Relaxed point defects in Ca5Ge3O11 (P-1)

Each is one defect in a periodic cell, named by the atoms that it adds and removes. Nearby atoms may have rearranged, and its site needn't be the most stable one. Unless it was free, the lattice is the bulk crystal's, which may come from another functional.

Al in place of one Ge atom (AlCa30Ge17O66, charge +3, atomic moments summing to 1.7 μB), loosely relaxed in r2SCAN:
114
Lattice="8.4676 6.8162 -0.0013 -5.9065 0.6743 10.9418 6.5049 -6.1429 10.9605" pbc="T T T"
O 5.247 4.335 0.269
O 7.417 5.768 1.339
O 4.062 1.827 1.477
Ca 0.369 0.256 2.634
Ge 4.004 3.116 2.702
Ca 7.626 3.872 2.766
O 5.401 3.915 3.418
O 7.45 5.958 4.103
O 2.237 -0.118 4.244
O 0.745 2.216 4.209
O 7.692 2.19 4.369
O 3.612 2.382 4.374
Ge 2.156 1.475 4.984
Ca 3.697 4.801 5.251
Ca 2.227 -2.032 5.412
Ca 5.79 2.539 5.504
Ge 7.428 5.885 5.844
Ge 5.875 -0.851 5.888
O 4.471 -1.898 6.338
O 5.949 4.93 6.26
O 0.375 -1.664 6.608
O -1.113 0.624 6.698
O 2.135 1.518 6.727
O 5.712 0.679 6.754
O 9.079 1.449 6.867
O 4.165 3.37 7.23
O 11.154 3.353 7.364
Ge 5.385 4.426 7.98
Ge 3.907 -2.372 8.055
Ca 0.9 0.212 8.136
Ca -2.805 1.105 8.127
Ca 1.999 3.535 8.149
Ca 7.656 0.281 8.254
Ca 11.055 1.136 8.349
Ca 8.943 3.579 8.317
Ca 4.184 1.215 8.404
O -0.285 3.312 8.501
O 6.666 3.429 8.612
O 5.224 -3.345 8.678
O 3.181 -0.916 8.712
O 4.717 5.872 8.719
O 0.364 -1.332 9.725
O 8.978 1.559 9.657
O 1.884 1.679 9.654
O 7.525 -1.539 9.818
O 5.859 0.627 9.809
O 12.878 0.664 9.791
O 1.978 5.189 9.756
O -1.539 0.828 10.262
O 2.533 -3.584 10.414
O 4.151 3.055 10.406
Ca -0.111 2.789 10.724
Ca 4.7 -4.085 10.843
Ge 6.221 -0.803 10.785
Ge -0.826 -0.746 10.879
Ca 6.462 2.681 10.877
Ca 2.536 -1.3 11.007
Ca 9.514 -1.083 11.014
Ca 4.076 5.358 11.042
Ge 2.845 2.116 11.118
Ge 9.76 2.197 11.13
Al -2.914 1.628 11.182
O 4.882 -1.794 11.381
O 6.369 5.01 11.456
O 7.936 -3.444 11.632
O 3.248 0.663 12.038
O 6.8 -3.811 12.138
O -3.813 0.55 12.149
O 10.239 0.805 12.117
O 8.514 2.959 12.118
O 1.621 2.846 12.199
O 7.042 -0.288 12.29
O 0.04 -0.254 12.357
O 4.312 -4.509 13.118
O 5.847 2.247 13.136
O 2.407 -2.011 13.322
O 3.93 4.686 13.301
O 9.335 -1.774 13.395
Ca 4.949 0.163 13.503
Ca -2.066 0.017 13.638
Ca 11.927 0.177 13.561
Ca 8.357 1.115 13.637
Ca 0.161 -2.236 13.707
Ca 1.554 0.948 13.678
Ca 7.114 -2.058 13.818
Ge 3.679 -3.076 13.877
Ge 5.214 3.672 13.892
O -2.013 -2.095 14.621
O 4.933 -2.045 14.592
O 6.997 -0.076 15.069
O -0.02 -0.033 15.085
O 3.409 0.647 15.191
O 10.366 0.65 15.245
O 8.75 2.903 15.326
O 3.136 -3.619 15.591
O 4.663 3.176 15.611
Ge 1.713 -4.625 16.083
Ge 3.23 2.175 16.068
Ca 3.278 -1.285 16.314
Ca 5.416 -3.573 16.486
Ca 6.905 3.257 16.571
Ge 6.938 -0.185 16.803
O 5.538 -1.228 17.228
O 1.422 -0.893 17.542
O 8.392 -0.926 17.506
O 6.803 1.319 17.71
O 1.624 -4.683 17.846
O 3.732 -2.792 18.173
Ge 4.96 -1.749 18.918
Ca 8.698 0.802 19.141
Ca 1.59 -2.524 19.204
O 4.298 -0.333 19.678
O 2.829 -3.763 20.766
Ge 7.237 -0.141 21.698

Al in place of one Ge atom (AlCa30Ge17O66, charge +2, atomic moments summing to 0.9 μB), loosely relaxed in r2SCAN:
114
Lattice="8.4676 6.8162 -0.0013 -5.9065 0.6743 10.9418 6.5049 -6.1429 10.9605" pbc="T T T"
O 5.271 4.291 0.265
Al 2.034 1.91 0.629
O 7.386 5.816 1.348
Ca 0.247 0.33 2.736
Ca 7.51 3.913 2.729
Ge 4.11 2.89 2.805
O 5.135 4.177 3.43
O 7.388 5.93 4.129
O 2.298 -0.031 4.229
O 0.66 2.204 4.313
O 7.577 2.255 4.354
O 3.485 2.582 4.533
Ge 2.106 1.509 5.065
Ca 2.259 -1.913 5.445
Ca 3.734 4.884 5.384
Ca 5.725 2.547 5.592
Ge 5.868 -0.859 5.884
Ge 7.389 5.89 5.873
O 5.956 4.879 6.314
O 4.513 -1.954 6.373
O 0.369 -1.614 6.618
O -1.213 0.633 6.685
O 5.652 0.663 6.759
O 2.096 1.456 6.807
O 8.991 1.505 6.831
O 4.16 3.359 7.318
O 11.154 3.346 7.373
Ge 3.941 -2.438 8.096
Ge 5.378 4.43 8.051
Ca 1.991 3.546 8.224
Ca 0.737 0.246 8.263
Ca 7.643 0.315 8.275
Ca -2.713 1.159 8.333
Ca 8.933 3.545 8.254
Ca 4.13 1.162 8.449
Ca 11.083 1.162 8.372
O -0.261 3.348 8.545
O 5.227 -3.46 8.702
O 6.673 3.44 8.663
O 4.729 5.905 8.732
O 3.305 -0.98 8.802
O 9.03 1.571 9.643
O 1.994 1.655 9.632
O 0.523 -1.578 9.776
O 7.523 -1.539 9.792
O -1.064 0.645 9.825
O 12.843 0.644 9.808
O 2.043 5.272 9.763
O 5.871 0.662 9.886
O 4.172 3.152 10.477
O 2.634 -3.671 10.569
Ge -0.713 -0.809 10.785
Ge 6.277 -0.794 10.811
Ca -0.307 2.637 10.795
Ca 4.836 -4.139 10.948
Ca 9.57 -1.162 10.909
Ca 6.438 2.747 10.909
Ca 2.551 -1.337 11.05
Ca 4.074 5.483 11.024
Ge 2.857 2.168 11.123
Ge 9.766 2.165 11.161
O 6.348 5.149 11.437
O 4.966 -1.794 11.484
O 6.877 -4.033 12.127
O 3.219 0.71 12.061
O 1.609 2.937 12.119
O 8.498 2.951 12.12
O 10.132 0.724 12.162
O -3.799 0.936 12.179
O 0.13 -0.342 12.285
O 7.122 -0.333 12.322
O 9.204 -2.886 12.735
O -0.987 2.162 13.124
O 4.266 -4.51 13.221
O 5.802 2.296 13.194
O 2.377 -2.007 13.322
O 3.872 4.787 13.264
Ca -2.03 0.094 13.511
Ca 4.901 0.162 13.485
Ca 11.874 0.239 13.574
Ca 1.356 1.083 13.618
Ca 0.144 -2.205 13.717
Ca 7.011 -2.247 13.68
Ca 8.265 1.178 13.652
Ge 3.623 -3.058 13.922
Ge 5.136 3.755 13.884
O -2.07 -2.035 14.602
O 4.89 -2.019 14.61
O 7.087 -0.224 15.056
O -0.005 -0.113 15.085
O 3.361 0.726 15.158
O 10.309 0.69 15.26
O 8.684 2.923 15.337
O 3.054 -3.547 15.634
O 4.543 3.296 15.596
Ge 3.136 2.245 16.03
Ge 1.651 -4.588 16.11
Ca 3.299 -1.192 16.327
Ca 5.323 -3.561 16.528
Ca 6.804 3.256 16.523
Ge 6.95 -0.235 16.794
O 5.539 -1.251 17.239
O 1.45 -0.812 17.546
O 8.391 -0.908 17.582
O 6.757 1.307 17.64
O 1.575 -4.641 17.866
O 3.719 -2.775 18.221
Ge 4.964 -1.747 18.956
Ca 1.53 -2.475 19.098
Ca 8.645 0.871 19.139
O 4.321 -0.279 19.629
O 2.419 -3.841 20.728
O 3.684 -3.052 21.12
Ge 7.242 -0.163 21.703

Ga in place of one Ge atom (Ca30GaGe17O66, charge -1), loosely relaxed in r2SCAN:
114
Lattice="8.4676 6.8162 -0.0013 -5.9065 0.6743 10.9418 6.5049 -6.1429 10.9605" pbc="T T T"
Ge 1.784 1.485 0.159
O 5.346 4.376 0.42
O 7.503 5.857 1.334
O 4.773 1.625 2.203
Ca 0.391 0.421 2.717
Ca 7.557 3.943 2.725
Ge 4.122 3.07 2.939
O 5.385 4.149 3.589
O 7.456 6.019 4.126
O 2.296 -0.044 4.161
O 0.626 2.237 4.287
O 7.639 2.244 4.343
O 3.591 2.615 4.633
Ga 2.122 1.527 5.105
Ca 2.23 -1.865 5.368
Ca 3.724 4.881 5.361
Ca 5.762 2.585 5.565
Ge 5.886 -0.871 5.882
Ge 7.388 5.948 5.865
O 4.477 -1.915 6.331
O 5.973 4.905 6.31
O 0.359 -1.579 6.617
O -1.281 0.659 6.729
O 5.702 0.664 6.734
O 9.016 1.477 6.83
O 2.073 1.47 6.911
O 4.166 3.378 7.331
O 11.129 3.353 7.328
Ge 3.894 -2.409 8.049
Ge 5.408 4.427 8.035
Ca 1.962 3.522 8.201
Ca 8.942 3.569 8.236
Ca 0.726 0.274 8.275
Ca 7.67 0.275 8.292
Ca -2.813 1.196 8.409
Ca 4.08 1.172 8.368
Ca 11.1 1.181 8.422
O 5.184 -3.423 8.631
O -0.286 3.394 8.612
O 6.697 3.412 8.624
O 4.772 5.885 8.738
O 3.245 -0.961 8.753
O 8.992 1.641 9.609
O 2.018 1.632 9.651
O 0.533 -1.572 9.791
O 7.491 -1.561 9.789
O -1.096 0.641 9.824
O 5.846 0.637 9.814
O 12.841 0.637 9.819
O 2.051 5.236 9.765
O 2.673 -3.695 10.501
O 4.185 3.123 10.519
Ge -0.73 -0.811 10.781
Ge 6.223 -0.808 10.781
Ca 4.97 -4.127 10.9
Ca -0.48 2.7 10.886
Ca 6.466 2.69 10.881
Ca 9.556 -1.357 11.026
Ca 2.586 -1.336 11.02
Ca 4.104 5.468 11.01
Ge 2.839 2.167 11.141
Ge 9.795 2.162 11.123
O 4.877 -1.773 11.395
O 6.398 5.032 11.394
O -3.741 0.705 12.04
O 7.028 -3.897 12.105
O 3.2 0.715 12.107
O 10.161 0.708 12.078
O 1.577 2.929 12.131
O 8.528 2.911 12.116
O 0.078 -0.292 12.291
O 7.022 -0.288 12.295
O 4.284 -4.515 13.151
O 5.827 2.283 13.167
O 2.362 -2.054 13.276
O 9.351 -2.048 13.278
O 3.895 4.747 13.262
Ca -2.051 0.188 13.505
Ca 4.934 0.162 13.501
Ca 11.902 0.163 13.49
Ca 1.368 1.094 13.617
Ca 8.345 1.071 13.613
Ca 0.118 -2.213 13.658
Ca 7.101 -2.244 13.689
Ge 3.655 -3.063 13.862
Ge 5.178 3.74 13.862
O -2.045 -2.036 14.584
O 4.88 -1.996 14.578
O 0.061 -0.139 15.084
O 7.007 -0.123 15.084
O 3.373 0.684 15.184
O 10.329 0.678 15.171
O 8.693 2.914 15.28
O 3.085 -3.558 15.582
O 4.592 3.263 15.582
Ge 1.674 -4.603 16.025
Ge 3.18 2.222 16.03
Ca 3.283 -1.246 16.331
Ca 5.368 -3.568 16.508
Ca 6.831 3.266 16.517
Ge 6.936 -0.194 16.825
O 5.523 -1.236 17.269
O 1.427 -0.895 17.573
O 8.382 -0.89 17.573
O 6.743 1.342 17.677
O 1.598 -4.665 17.766
O 3.696 -2.766 18.268
Ge 4.94 -1.725 18.987
Ca 1.523 -2.578 19.191
Ca 8.749 0.926 19.232
O 4.3 -0.266 19.684
O 1.58 -4.503 20.545
O 3.725 -3.021 21.43
Ge 7.303 -0.141 21.724

Ga in place of one Ge atom (Ca30GaGe17O66, charge +1), loosely relaxed in r2SCAN:
114
Lattice="8.4676 6.8162 -0.0013 -5.9065 0.6743 10.9418 6.5049 -6.1429 10.9605" pbc="T T T"
Ge 1.95 1.517 0.372
O 3.424 2.568 0.526
O 5.293 4.33 0.497
O 7.464 5.849 1.358
Ga 4.137 3.444 2.207
Ca 0.339 0.367 2.676
Ca 7.566 3.9 2.727
O 3.873 1.766 3.168
O 5.386 4.037 3.442
O 7.456 6 4.099
O 2.136 -0.154 4.296
O 7.681 2.189 4.31
O 0.715 2.251 4.331
O 3.608 2.231 4.551
Ca 3.582 4.769 4.935
Ge 2.047 1.397 5.105
Ca 5.753 2.578 5.389
Ca 2.181 -2.038 5.461
Ge 7.366 5.909 5.833
Ge 5.873 -0.869 5.862
O 5.916 4.902 6.207
O 4.488 -1.942 6.327
O 0.309 -1.623 6.64
O -1.233 0.654 6.654
O 5.695 0.68 6.686
O 9.066 1.45 6.828
O 2.049 1.452 6.839
O 4.143 3.282 7.177
O 11.12 3.359 7.344
Ge 5.33 4.391 7.893
Ge 3.903 -2.41 8.051
Ca 7.653 0.296 8.234
Ca -2.869 1.068 8.224
Ca 2.032 3.57 8.169
Ca 0.691 0.231 8.263
Ca 8.904 3.57 8.296
Ca 4.145 1.18 8.362
Ca 11.132 1.208 8.422
O -0.231 3.418 8.551
O 6.636 3.455 8.586
O 4.622 5.811 8.642
O 5.186 -3.421 8.66
O 3.238 -0.94 8.71
O 8.997 1.601 9.632
O 1.888 1.676 9.641
O 7.538 -1.564 9.765
O 5.865 0.623 9.765
O 12.877 0.638 9.844
O -1.192 0.663 9.757
O 1.982 5.195 9.813
O 0.508 -1.512 9.853
O 2.676 -3.66 10.443
O 4.121 3.086 10.431
Ge 6.245 -0.813 10.74
Ca -0.276 2.624 10.676
Ge -0.796 -0.743 10.791
Ca 4.973 -4.099 10.932
Ca 6.464 2.685 10.858
Ca 2.634 -1.349 10.971
Ca 9.493 -1.105 10.961
Ca 4.125 5.423 10.987
Ge 2.801 2.14 11.119
Ge 9.825 2.194 11.115
O 4.914 -1.78 11.374
O 6.395 5.019 11.395
O 3.233 0.682 12.03
O 10.298 0.76 12.045
O -3.74 0.637 12.131
O 8.55 2.887 12.123
O 7.07 -3.916 12.181
O 7.062 -0.264 12.231
O 1.52 2.829 12.17
O -0.089 -0.091 12.31
O 5.784 2.303 13.088
O 4.283 -4.461 13.166
O 3.891 4.745 13.244
O 2.361 -1.971 13.283
Ca 4.997 0.189 13.48
Ca 0.096 -2.233 13.625
O 9.297 -1.532 13.608
Ca -2.097 0.1 13.631
Ca 11.959 0.224 13.581
Ca 1.533 0.932 13.644
Ca 8.484 0.955 13.615
Ca 7.114 -2.188 13.667
Ge 5.168 3.73 13.845
Ge 3.647 -3.006 13.868
O -2.059 -2.054 14.591
O 4.917 -1.989 14.576
O 0.02 -0.13 15.059
O 6.968 -0.04 15.066
O 3.414 0.661 15.158
O 10.4 0.733 15.215
O 8.723 2.939 15.276
O 3.09 -3.496 15.6
O 4.619 3.218 15.569
Ge 3.209 2.187 16.03
Ge 1.691 -4.559 16.051
Ca 3.296 -1.22 16.339
Ca 5.344 -3.54 16.497
Ca 6.871 3.23 16.5
Ge 6.96 -0.171 16.803
O 5.533 -1.203 17.241
O 1.431 -0.867 17.545
O 8.416 -0.912 17.486
O 6.814 1.332 17.724
O 1.593 -4.618 17.799
O 3.732 -2.762 18.306
Ge 4.993 -1.692 18.946
Ca 1.509 -2.556 19.144
Ca 8.784 0.869 19.214
O 4.378 -0.264 19.717
O 2.014 -4.272 20.613
Ge 7.257 -0.14 21.766

Ga in place of one Ge atom (Ca30GaGe17O66, charge +3), loosely relaxed in r2SCAN:
114
Lattice="8.4676 6.8162 -0.0013 -5.9065 0.6743 10.9418 6.5049 -6.1429 10.9605" pbc="T T T"
O 5.267 4.351 0.32
O 7.414 5.841 1.362
Ge 4.021 3.04 2.719
Ca 7.54 3.93 2.74
Ca 0.155 0.388 2.785
O 5.171 4.176 3.407
O 2.262 0.039 4.063
O 0.593 2.241 4.25
O 7.398 5.944 4.181
O 7.577 2.268 4.353
O 3.392 2.681 4.443
Ge 2.06 1.551 4.975
Ca 2.249 -1.833 5.429
Ca 3.737 4.91 5.439
Ca 5.665 2.511 5.503
Ge 5.885 -0.848 5.921
Ge 7.377 5.881 5.931
O 5.992 4.781 6.312
O 4.48 -1.89 6.366
O 0.379 -1.608 6.651
O 2.017 1.432 6.71
O -1.289 0.587 6.789
O 5.721 0.686 6.778
O 9.024 1.541 6.852
O 4.161 3.29 7.307
O 11.159 3.367 7.36
Ge 5.425 4.314 8.037
Ge 3.905 -2.379 8.088
Ca 7.745 0.279 8.237
Ca 1.941 3.502 8.165
Ca 0.736 0.224 8.3
Ca 11.082 1.142 8.301
Ca 8.95 3.545 8.274
Ca -2.791 1.122 8.489
Ca 4.211 1.155 8.487
O -0.292 3.281 8.455
O 5.229 -3.317 8.731
O 6.689 3.306 8.695
O 4.785 5.775 8.743
O 3.247 -0.93 8.795
O 2.001 1.638 9.623
O 0.518 -1.62 9.842
O 6.02 0.41 9.801
O 12.753 0.597 9.816
O 9.109 1.478 9.767
O 2.004 5.189 9.78
O -1.056 0.625 9.881
O 7.646 -1.918 10.233
O 2.693 -3.627 10.478
O 4.224 2.999 10.476
Ge -0.701 -0.819 10.846
O -4.559 1.103 10.827
Ca -0.345 2.671 10.765
Ca 4.885 -4.199 10.869
Ge 6.303 -0.891 10.946
Ca 9.79 -0.716 10.893
Ca 6.488 2.642 10.946
Ca 4.053 5.268 10.927
Ga 8.609 -3.276 11.128
Ca 2.61 -1.352 11.063
Ge 2.838 2.108 11.127
Ge 9.827 2.311 11.202
O 6.326 5.207 11.527
O 5.045 -1.92 11.605
O 7.473 -4.618 11.802
O 3.255 0.674 12.088
O 1.623 2.908 12.146
O 8.485 3.016 12.11
O 0.162 -0.321 12.341
O 10.28 0.969 12.302
O 7.07 -0.184 12.387
O 9.134 -2.424 12.738
O -1.343 2.246 12.925
O 4.613 -4.46 13.242
O 2.419 -2.236 13.235
O 5.804 2.379 13.209
O 3.905 4.9 13.247
Ca -1.887 0.099 13.572
Ca 4.93 0.282 13.6
Ca 0.213 -2.199 13.742
Ca 11.96 0.309 13.677
Ca 1.462 1.069 13.655
Ca 8.326 1.243 13.726
Ge 3.766 -3.079 13.935
Ca 6.996 -2.037 13.875
Ge 5.157 3.852 13.881
O -2.036 -1.986 14.636
O 4.872 -1.905 14.662
O 7.039 -0.113 15.127
O 0.009 -0.032 15.117
O 3.348 0.748 15.22
O 10.301 0.677 15.266
O 8.746 2.976 15.354
O 3.176 -3.638 15.616
O 4.527 3.369 15.583
Ge 3.144 2.298 16.048
Ge 1.709 -4.583 16.101
Ca 3.368 -1.198 16.425
Ca 6.822 3.278 16.522
Ca 5.399 -3.538 16.755
Ge 6.871 -0.244 16.876
O 5.483 -1.23 17.361
O 1.427 -0.871 17.608
O 8.361 -0.937 17.568
O 6.776 1.342 17.663
O 1.551 -4.668 17.843
O 3.641 -2.828 18.2
Ca 1.504 -2.629 19.075
Ge 4.747 -1.901 19.241
Ca 8.632 0.825 19.153
O 4.15 -0.278 19.59
O 1.509 -4.618 20.522
O 3.96 -2.899 20.843
Ge 7.265 -0.163 21.731

Ga in place of one Ge atom (Ca30GaGe17O66, atomic moments summing to 0.9 μB), loosely relaxed in r2SCAN:
114
Lattice="8.4676 6.8162 -0.0013 -5.9065 0.6743 10.9418 6.5049 -6.1429 10.9605" pbc="T T T"
Ge 1.79 1.491 0.207
O 5.351 4.378 0.444
O 7.492 5.859 1.338
Ca 0.33 0.407 2.686
Ca 7.53 3.934 2.713
Ga 4.15 3.01 2.834
O 5.346 4.195 3.621
O 7.456 6.012 4.129
O 2.303 0.006 4.222
O 0.679 2.243 4.332
O 7.623 2.25 4.331
O 3.531 2.573 4.631
Ge 2.138 1.55 5.08
Ca 3.716 4.865 5.31
Ca 2.222 -1.907 5.38
Ca 5.727 2.568 5.52
Ge 5.882 -0.877 5.872
Ge 7.38 5.927 5.869
O 4.472 -1.92 6.327
O 5.962 4.891 6.304
O 0.36 -1.585 6.614
O -1.271 0.65 6.72
O 5.688 0.66 6.721
O 2.035 1.466 6.824
O 9.009 1.475 6.819
O 4.155 3.346 7.311
O 11.122 3.361 7.322
Ge 3.886 -2.401 8.047
Ge 5.388 4.402 8.023
Ca 8.924 3.549 8.225
Ca 1.983 3.559 8.228
Ca 0.722 0.255 8.28
Ca 7.665 0.279 8.279
Ca -2.826 1.148 8.374
Ca 4.124 1.173 8.397
Ca 11.108 1.194 8.42
O 5.175 -3.411 8.642
O -0.264 3.402 8.624
O 6.681 3.402 8.624
O 3.23 -0.946 8.737
O 4.742 5.861 8.724
O 2.027 1.634 9.609
O 8.996 1.625 9.614
O 0.518 -1.579 9.764
O 7.503 -1.565 9.79
O -1.11 0.639 9.823
O 5.857 0.633 9.813
O 12.852 0.656 9.826
O 2.05 5.257 9.771
O 2.668 -3.689 10.499
O 4.186 3.12 10.486
Ge -0.739 -0.826 10.769
Ge 6.228 -0.814 10.778
Ca 4.955 -4.104 10.908
Ca -0.443 2.686 10.886
Ca 6.462 2.692 10.883
Ca 2.569 -1.339 11.022
Ca 9.562 -1.28 11.003
Ca 4.101 5.458 11.015
Ge 2.845 2.16 11.112
Ge 9.787 2.175 11.123
O 4.877 -1.767 11.396
O 6.38 5.038 11.39
O 7.026 -3.889 12.142
O -3.765 0.706 12.09
O 3.18 0.711 12.083
O 10.169 0.732 12.092
O 8.517 2.918 12.113
O 1.599 2.954 12.091
O 0.099 -0.338 12.27
O 7.023 -0.285 12.293
O -1 2.2 13.144
O 4.335 -4.525 13.184
O 5.794 2.292 13.155
O 2.377 -2.087 13.27
O 9.35 -1.987 13.266
O 3.882 4.781 13.283
Ca -2.02 0.167 13.495
Ca 4.908 0.172 13.484
Ca 11.894 0.172 13.501
Ca 1.305 1.128 13.588
Ca 8.343 1.082 13.617
Ca 0.132 -2.218 13.67
Ca 7.08 -2.202 13.693
Ge 3.667 -3.078 13.877
Ge 5.16 3.749 13.86
O -2.059 -2.029 14.583
O 4.896 -2.011 14.592
O 0.051 -0.149 15.074
O 7.018 -0.133 15.085
O 3.366 0.686 15.171
O 10.318 0.686 15.169
O 8.693 2.92 15.293
O 3.091 -3.562 15.599
O 4.578 3.264 15.578
Ge 1.671 -4.602 16.035
Ge 3.163 2.221 16.018
Ca 3.284 -1.229 16.328
Ca 5.339 -3.566 16.535
Ca 6.824 3.257 16.513
Ge 6.947 -0.197 16.828
O 5.532 -1.243 17.269
O 1.426 -0.891 17.565
O 8.393 -0.895 17.572
O 6.756 1.337 17.683
O 1.612 -4.664 17.778
O 3.711 -2.777 18.307
Ge 4.964 -1.72 18.99
Ca 1.508 -2.569 19.172
Ca 8.761 0.934 19.236
O 4.333 -0.262 19.692
O 1.656 -4.465 20.554
O 3.756 -2.966 21.618
Ge 7.297 -0.127 21.724

Ga in place of one Ge atom (Ca30GaGe17O66, charge +2, atomic moments summing to 0.9 μB), loosely relaxed in r2SCAN:
114
Lattice="8.4676 6.8162 -0.0013 -5.9065 0.6743 10.9418 6.5049 -6.1429 10.9605" pbc="T T T"
O 5.318 4.387 0.331
O 7.482 5.852 1.342
Ca 0.132 0.52 2.708
Ge 4.056 3.018 2.726
Ca 7.576 3.947 2.735
O 5.218 4.138 3.44
O 2.278 0.035 4.047
O 7.425 5.971 4.152
O 7.601 2.26 4.338
O 0.604 2.236 4.356
O 3.413 2.659 4.451
Ge 2.088 1.526 4.995
Ca 2.252 -1.84 5.403
Ca 3.724 4.889 5.42
Ca 5.691 2.527 5.487
Ge 5.885 -0.854 5.916
Ge 7.392 5.897 5.898
O 6.002 4.801 6.292
O 4.484 -1.903 6.366
O 0.385 -1.61 6.626
O 2.109 1.374 6.733
O -1.263 0.597 6.776
O 5.719 0.688 6.755
O 9.025 1.521 6.836
O 4.162 3.312 7.299
O 11.162 3.352 7.365
Ge 5.429 4.339 8.016
Ge 3.905 -2.389 8.092
Ca 1.932 3.503 8.168
Ca 0.762 0.216 8.294
Ca 7.762 0.259 8.252
Ca 11.108 1.137 8.338
Ca 8.95 3.535 8.258
Ca -2.743 1.135 8.472
Ca 4.2 1.154 8.458
O -0.312 3.285 8.502
O 5.226 -3.329 8.739
O 6.69 3.334 8.679
O 4.799 5.808 8.715
O 3.232 -0.936 8.779
O 2.014 1.647 9.613
O 9.093 1.514 9.725
O 0.512 -1.612 9.813
O 6.019 0.444 9.778
O 12.828 0.644 9.814
O 2.025 5.2 9.759
O -1.048 0.643 9.891
O 7.611 -1.915 10.158
O 2.689 -3.64 10.536
O 4.224 3.03 10.474
Ge -0.698 -0.82 10.833
O -4.2 1.153 10.761
Ca -0.372 2.701 10.799
Ge 6.289 -0.899 10.894
Ca 9.739 -0.867 10.926
Ca 6.486 2.64 10.924
Ca 4.07 5.324 10.919
Ca 4.929 -4.122 10.961
Ca 2.593 -1.343 11.068
Ge 2.837 2.136 11.121
Ga 8.431 -3.44 11.178
Ge 9.819 2.258 11.198
O 4.919 -1.786 11.536
O 6.337 5.189 11.498
O 3.231 0.702 12.085
O 1.611 2.929 12.131
O 8.49 2.986 12.115
O 7.028 -3.958 12.178
O 0.162 -0.347 12.332
O 10.224 0.886 12.273
O 7.074 -0.241 12.352
O 9.245 -2.424 12.715
O -1.252 2.211 12.989
O 5.822 2.321 13.204
O 3.928 4.836 13.219
O 4.422 -4.507 13.274
O 2.406 -2.129 13.291
Ca 4.927 0.188 13.544
Ca -1.882 0.082 13.573
Ca 11.933 0.249 13.634
Ca 1.447 1.069 13.636
Ca 0.202 -2.227 13.741
Ca 8.291 1.19 13.705
Ca 7.031 -2.188 13.765
Ge 5.174 3.796 13.867
Ge 3.699 -3.074 13.968
O -2.034 -2.015 14.62
O 4.893 -1.969 14.662
O 7.052 -0.175 15.106
O 0.012 -0.059 15.111
O 3.364 0.727 15.197
O 10.333 0.675 15.277
O 8.716 2.932 15.35
O 4.542 3.347 15.577
O 3.109 -3.576 15.662
Ge 3.159 2.271 16.033
Ge 1.686 -4.593 16.113
Ca 3.376 -1.188 16.435
Ca 6.81 3.258 16.528
Ca 5.371 -3.513 16.732
Ge 6.868 -0.268 16.851
O 5.483 -1.242 17.369
O 1.429 -0.873 17.604
O 8.362 -0.94 17.569
O 6.769 1.319 17.651
O 1.537 -4.662 17.859
O 3.636 -2.836 18.235
Ca 1.498 -2.61 19.092
Ca 8.641 0.819 19.142
Ge 4.715 -1.912 19.302
O 4.164 -0.263 19.602
O 1.542 -4.663 20.626
O 3.899 -2.817 20.91
Ge 7.305 -0.129 21.719
